Relaxed surfaces of Bi4Se3 (R-3m)

Miller indices refer to the conventional cell with roughly a = 4.3 Å, c = 40.9 Å. A slab's termination, or an adsorbate's site, needn't be the most stable one. Unless it was free, the lattice is the bulk crystal's, which may come from another functional.

A (0001) slab with Bi2Se3 beyond the crystal's formula (Bi6Se6), relaxed in r2SCAN+rVV10:
12
Lattice="4.2692 0 0 -2.1346 3.6973 0 0 0 34.7665" pbc="T T F"
Se 0 0 7.214
Bi 0 2.465 8.685
Se 2.135 1.232 10.581
Bi 0 0 12.418
Se 0 2.465 13.932
Bi 2.135 1.232 16.519
Bi 0 0 18.247
Se 0 2.465 20.835
Bi 2.135 1.232 22.348
Se 0 0 24.185
Bi 0 2.465 26.081
Se 2.135 1.232 27.552

A (0001) slab with Bi2 beyond the crystal's formula (Bi6Se3), relaxed in r2SCAN+rVV10:
9
Lattice="4.2692 0 0 -2.1346 3.6973 0 0 0 29.7722" pbc="T T F"
Bi 0 0 7.188
Bi 0 2.465 8.917
Se 2.135 1.232 11.528
Bi 0 0 13.032
Se 0 2.465 14.886
Bi 2.135 1.232 16.74
Se 0 0 18.244
Bi 0 2.465 20.855
Bi 2.135 1.232 22.584
